Relaxed point defects in SiTe (Cmc21)

Each is one defect in a periodic cell, named by the atoms that it adds and removes. Nearby atoms may have rearranged, and its site needn't be the most stable one. Unless it was free, the lattice is the bulk crystal's, which may come from another functional.

One Te vacancy (Si24Te23), loosely relaxed in r2SCAN+rVV10:
47
Lattice="-11.5183 0 0 -5.7591 -7.346 8.1315 -5.7591 7.346 8.1315" pbc="T T T"
Si -7.673 -0.605 2.032
Si -11.518 -0.615 2.062
Si -3.844 -0.612 2.05
Te -5.769 2.168 3.451
Te -13.432 2.181 3.626
Te -9.622 2.193 3.638
Si -11.521 0.579 4.101
Si -7.685 0.604 4.055
Si -3.848 0.599 4.071
Te -13.478 -2.156 5.622
Te -9.565 -2.146 5.586
Te -5.768 -2.241 5.971
Si -15.396 -0.572 6.143
Si -11.525 -0.613 6.128
Si -7.657 -0.56 6.125
Te -5.761 2.264 7.481
Te -11.516 -5.165 7.64
Te -15.369 -5.166 7.719
Te -7.677 -5.177 7.71
Te -13.444 2.134 7.752
Te -9.615 2.141 7.762
Si -13.434 -6.76 8.119
Si -9.603 -6.77 8.133
Si -17.275 -6.774 8.159
Si -11.523 0.524 8.193
Si -15.441 0.62 8.162
Si -7.606 0.63 8.151
Te -9.3 -2.091 9.633
Te -15.347 5.166 9.638
Te -13.728 -2.115 9.663
Te -7.681 5.15 9.678
Te -11.517 5.115 9.833
Si -11.52 -0.72 10.196
Si -18.637 -0.526 10.181
Si -15.93 -0.521 10.203
Te -13.432 2.125 11.72
Te -9.609 2.123 11.749
Te -17.281 2.344 11.8
Si -11.519 0.519 12.207
Si -19.125 0.638 12.172
Si -15.426 0.645 12.194
Te -21.083 -2.168 13.692
Te -13.45 -2.171 13.72
Te -17.262 -2.23 13.769
Si -19.158 -0.593 14.201
Si -15.373 -0.591 14.213
Si -11.51 -0.623 14.257

One Te vacancy (Si24Te23, charge -2), loosely relaxed in r2SCAN+rVV10:
47
Lattice="-11.5183 0 0 -5.7591 -7.346 8.1315 -5.7591 7.346 8.1315" pbc="T T T"
Si -11.515 -0.587 1.987
Si -7.707 -0.58 2.038
Si -3.874 -0.591 2.066
Te -5.678 1.97 3.407
Te -9.565 2.27 3.568
Te -13.446 2.132 3.73
Si -11.446 0.628 4.02
Si -7.696 0.602 4.067
Si -3.691 0.361 4.237
Te -13.527 -1.884 5.434
Te -9.575 -2.185 5.621
Te -11.63 5.125 5.736
Te -5.785 -2.113 6.038
Si -11.483 -0.576 6.038
Si -7.729 -0.538 6.149
Si -15.622 -0.215 6.503
Te -5.577 1.985 7.295
Te -11.533 -5.199 7.648
Te -7.723 -5.168 7.723
Te -15.406 -5.099 7.706
Te -9.538 2.34 7.671
Te -13.556 1.858 7.883
Si -9.624 -6.823 8.087
Si -13.495 -6.737 8.121
Si -5.776 -6.748 8.08
Si -11.373 0.638 8.066
Si -7.589 0.746 8.111
Si -14.948 -0.251 8.736
Te -13.207 -2.052 9.439
Te -15.358 5.164 9.623
Te -7.681 5.179 9.625
Te -9.125 -2.039 9.705
Te -11.559 5.125 9.869
Si -11.218 -0.615 10.047
Si -18.723 -0.33 10.198
Si -16.423 -1.155 10.382
Te -13.577 1.979 11.709
Te -9.707 2.345 11.81
Te -17.287 2.41 11.876
Si -15.628 0.458 11.984
Si -11.51 0.572 12.096
Si -19.23 0.827 12.172
Te -13.486 -2.154 13.672
Te -21.115 -2.135 13.709
Si -15.45 -0.581 14.122
Si -11.55 -0.583 14.157
Si -19.231 -0.5 14.17

One Te vacancy (Si24Te23, charge -1, atomic moments summing to 0.5 μB), loosely relaxed in r2SCAN+rVV10:
47
Lattice="-11.5183 0 0 -5.7591 -7.346 8.1315 -5.7591 7.346 8.1315" pbc="T T T"
Si -7.68 -0.578 2.042
Si -3.858 -0.6 2.028
Si -11.532 -0.596 2.052
Te -5.766 2.165 3.471
Te -13.442 2.176 3.644
Te -9.626 2.209 3.641
Si -11.52 0.582 4.106
Si -7.694 0.613 4.079
Si -3.853 0.582 4.077
Te -13.465 -2.146 5.615
Te -9.572 -2.124 5.604
Te -5.795 -2.217 5.961
Si -11.528 -0.59 6.147
Si -15.392 -0.572 6.161
Si -7.675 -0.525 6.163
Te -5.718 2.202 7.51
Te -11.526 -5.158 7.648
Te -7.689 -5.165 7.706
Te -15.383 -5.129 7.748
Te -9.619 2.211 7.731
Te -13.485 2.07 7.776
Si -17.282 -6.758 8.145
Si -9.614 -6.773 8.092
Si -13.453 -6.739 8.122
Si -15.443 0.481 8.248
Si -11.493 0.554 8.207
Si -7.633 0.667 8.188
Te -13.51 -2.078 9.647
Te -15.353 5.191 9.644
Te -9.268 -2.074 9.684
Te -7.691 5.164 9.664
Te -11.536 5.128 9.814
Si -16.019 -0.806 10.186
Si -11.427 -0.704 10.186
Si -18.699 -0.512 10.199
Te -13.475 2.092 11.703
Te -9.641 2.249 11.794
Te -17.278 2.351 11.803
Si -15.473 0.572 12.064
Si -19.179 0.715 12.149
Si -11.503 0.571 12.175
Te -13.456 -2.156 13.713
Te -21.096 -2.131 13.714
Te -17.308 -2.205 13.778
Si -15.394 -0.572 14.15
Si -11.527 -0.584 14.226
Si -19.183 -0.533 14.182

One Te vacancy (Si24Te23, charge +2), relaxed in r2SCAN+rVV10:
47
Lattice="-11.5183 0 0 -5.7591 -7.346 8.1315 -5.7591 7.346 8.1315" pbc="T T T"
Si -11.519 -0.647 1.823
Si -3.843 -0.59 1.925
Si -7.663 -0.611 1.973
Te -9.617 2.194 3.507
Te -5.76 2.249 3.533
Si -11.519 0.578 3.872
Si -7.667 0.632 3.965
Si -3.868 0.61 3.984
Te -13.427 2.219 4.137
Te -13.5 -2.193 5.512
Te -11.488 5.1 5.707
Si -11.538 -0.651 5.899
Si -15.39 -0.568 6.034
Te -15.316 5.089 6.019
Te -9.572 -2.239 6.051
Te -5.76 -2.242 6.134
Si -7.661 -0.561 6.069
Te -15.34 -5.177 7.552
Te -9.624 2.152 7.617
Te -5.759 2.346 7.574
Te -11.515 -5.08 7.708
Si -5.746 -6.761 7.922
Si -13.402 -6.743 8.028
Si -9.599 -6.716 8.036
Si -11.53 0.523 7.97
Si -15.456 0.635 8.078
Si -7.595 0.673 8.057
Te -7.639 -5.096 8.163
Te -13.44 2.159 8.29
Te -13.762 -2.146 9.546
Te -7.706 5.146 9.538
Si -11.543 -0.781 9.96
Te -11.501 5.095 9.952
Te -9.314 -2.203 10.109
Si -18.65 -0.554 10.097
Si -15.938 -0.568 10.076
Te -15.343 5.07 10.084
Te -9.59 2.114 11.591
Te -17.301 2.403 11.878
Si -11.511 0.522 11.958
Si -19.117 0.638 12.073
Si -15.459 0.663 12.078
Te -13.421 2.186 12.181
Te -13.474 -2.183 13.593
Si -11.514 -0.651 14.017
Si -19.15 -0.597 14.136
Si -15.368 -0.565 14.089

One Te vacancy (Si24Te23), relaxed in HSE06:
47
Lattice="-11.5183 0 0 -5.7591 -7.346 8.1315 -5.7591 7.346 8.1315" pbc="T T T"
Si -7.671 -0.6 2.031
Si -11.518 -0.61 2.064
Si -3.853 -0.602 2.051
Te -5.763 2.131 3.455
Te -13.438 2.161 3.645
Te -9.616 2.165 3.655
Si -11.523 0.573 4.108
Si -7.68 0.595 4.059
Si -3.848 0.592 4.08
Te -13.473 -2.146 5.635
Te -9.568 -2.124 5.582
Te -5.768 -2.24 5.952
Si -15.395 -0.576 6.147
Si -11.525 -0.615 6.134
Si -7.655 -0.564 6.128
Te -5.757 2.237 7.467
Te -11.518 -5.197 7.602
Te -15.368 -5.182 7.696
Te -7.676 -5.193 7.688
Te -13.443 2.112 7.77
Te -9.614 2.12 7.78
Si -13.438 -6.76 8.116
Si -9.601 -6.765 8.133
Si -7.6 0.632 8.148
Si -17.274 -6.77 8.163
Si -11.523 0.51 8.201
Si -15.445 0.623 8.16
Te -13.743 -2.048 9.647
Te -9.292 -2.035 9.627
Te -15.351 5.188 9.645
Te -7.685 5.184 9.678
Te -11.518 5.128 9.828
Si -11.523 -0.728 10.206
Si -18.646 -0.509 10.188
Si -15.917 -0.505 10.208
Te -13.43 2.083 11.689
Te -9.609 2.089 11.718
Te -17.272 2.334 11.79
Si -11.517 0.51 12.216
Si -19.123 0.644 12.183
Si -15.423 0.644 12.203
Te -21.088 -2.152 13.696
Te -13.45 -2.151 13.726
Te -17.266 -2.217 13.782
Si -19.163 -0.592 14.202
Si -15.377 -0.591 14.22
Si -11.51 -0.625 14.267

One Te vacancy (Si24Te23, charge -1, atomic moments summing to 0.5 μB), relaxed in HSE06:
47
Lattice="-11.5183 0 0 -5.7591 -7.346 8.1315 -5.7591 7.346 8.1315" pbc="T T T"
Si -7.68 -0.57 2.042
Si -3.856 -0.587 2.028
Si -11.529 -0.587 2.059
Te -5.767 2.128 3.458
Te -9.621 2.175 3.638
Te -13.45 2.157 3.653
Si -11.525 0.58 4.114
Si -7.689 0.604 4.085
Si -3.855 0.578 4.084
Te -13.463 -2.129 5.602
Te -9.575 -2.099 5.585
Te -5.795 -2.211 5.933
Si -15.392 -0.577 6.163
Si -11.529 -0.591 6.153
Si -7.674 -0.53 6.167
Te -5.71 2.165 7.489
Te -11.529 -5.182 7.623
Te -7.688 -5.182 7.691
Te -15.382 -5.145 7.732
Te -9.613 2.18 7.743
Te -13.493 2.037 7.787
Si -17.282 -6.756 8.149
Si -9.613 -6.771 8.087
Si -13.456 -6.74 8.118
Si -11.494 0.545 8.215
Si -7.626 0.666 8.191
Si -15.446 0.479 8.25
Te -13.514 -2.036 9.636
Te -9.264 -2.033 9.67
Te -15.355 5.212 9.658
Te -7.686 5.191 9.675
Te -11.533 5.148 9.833
Si -16.01 -0.812 10.192
Si -11.427 -0.714 10.192
Si -18.699 -0.513 10.204
Te -13.476 2.075 11.693
Te -9.643 2.236 11.807
Te -17.271 2.361 11.828
Si -15.472 0.573 12.062
Si -11.508 0.565 12.179
Si -19.172 0.721 12.151
Te -21.105 -2.12 13.723
Te -13.455 -2.143 13.718
Te -17.312 -2.181 13.783
Si -15.393 -0.565 14.145
Si -11.531 -0.582 14.232
Si -19.192 -0.527 14.176

One Te vacancy (Si24Te23, charge -2), relaxed in HSE06:
47
Lattice="-11.5183 0 0 -5.7591 -7.346 8.1315 -5.7591 7.346 8.1315" pbc="T T T"
Si -11.515 -0.581 1.985
Si -7.698 -0.577 2.043
Si -3.865 -0.577 2.077
Te -5.664 1.933 3.396
Te -9.551 2.232 3.56
Te -13.456 2.122 3.747
Si -11.453 0.627 4.019
Si -7.679 0.6 4.071
Si -3.691 0.37 4.247
Te -13.535 -1.846 5.421
Te -9.583 -2.172 5.613
Te -11.627 5.152 5.73
Te -5.775 -2.1 6.002
Si -11.491 -0.579 6.032
Si -7.725 -0.548 6.144
Si -15.643 -0.213 6.508
Te -5.58 1.952 7.278
Te -11.539 -5.213 7.653
Te -7.729 -5.182 7.735
Te -15.392 -5.138 7.693
Te -9.517 2.317 7.675
Te -13.578 1.84 7.903
Si -13.485 -6.752 8.118
Si -9.627 -6.821 8.095
Si -5.78 -6.752 8.074
Si -11.381 0.647 8.053
Si -7.581 0.731 8.108
Si -14.939 -0.243 8.738
Te -13.199 -2.035 9.428
Te -15.358 5.194 9.623
Te -7.684 5.204 9.645
Te -9.125 -2.005 9.691
Te -11.542 5.146 9.904
Si -11.219 -0.603 10.032
Si -18.709 -0.33 10.202
Si -16.404 -1.17 10.386
Te -13.594 1.954 11.698
Te -9.72 2.318 11.819
Te -17.281 2.425 11.92
Si -15.643 0.458 11.99
Si -11.531 0.559 12.089
Si -19.223 0.833 12.171
Te -21.122 -2.12 13.704
Te -13.496 -2.148 13.682
Si -15.446 -0.57 14.125
Si -11.561 -0.589 14.151
Si -19.238 -0.496 14.162

One Te vacancy (Si24Te23, charge +2), relaxed in HSE06:
47
Lattice="-11.5183 0 0 -5.7591 -7.346 8.1315 -5.7591 7.346 8.1315" pbc="T T T"
Si -11.523 -0.642 1.824
Si -3.845 -0.59 1.917
Si -7.669 -0.609 1.96
Te -9.606 2.183 3.532
Te -5.764 2.231 3.546
Si -11.515 0.586 3.873
Si -7.666 0.623 3.958
Si -3.869 0.61 3.974
Te -13.431 2.201 4.133
Te -13.497 -2.183 5.525
Te -11.491 5.11 5.708
Si -11.54 -0.651 5.896
Te -9.577 -2.223 6.05
Si -15.387 -0.575 6.022
Te -15.318 5.102 6.016
Te -5.756 -2.232 6.138
Si -7.659 -0.571 6.056
Te -15.34 -5.18 7.574
Te -5.756 2.336 7.578
Te -11.517 -5.092 7.714
Te -9.624 2.14 7.653
Si -5.744 -6.756 7.924
Si -13.405 -6.739 8.02
Si -9.607 -6.72 8.024
Si -11.525 0.516 7.971
Si -7.593 0.672 8.04
Te -7.651 -5.123 8.15
Si -15.453 0.639 8.06
Te -13.433 2.13 8.301
Te -13.769 -2.122 9.56
Te -7.705 5.16 9.559
Si -11.539 -0.781 9.963
Te -11.505 5.112 9.962
Te -9.304 -2.187 10.103
Si -15.922 -0.547 10.065
Si -7.148 -0.537 10.089
Te -15.35 5.089 10.079
Te -9.591 2.091 11.585
Te -17.297 2.389 11.883
Si -11.506 0.513 11.964
Si -19.115 0.641 12.077
Si -15.458 0.666 12.075
Te -13.413 2.159 12.158
Te -13.474 -2.169 13.608
Si -11.514 -0.656 14.024
Si -19.153 -0.599 14.13
Si -15.371 -0.57 14.082
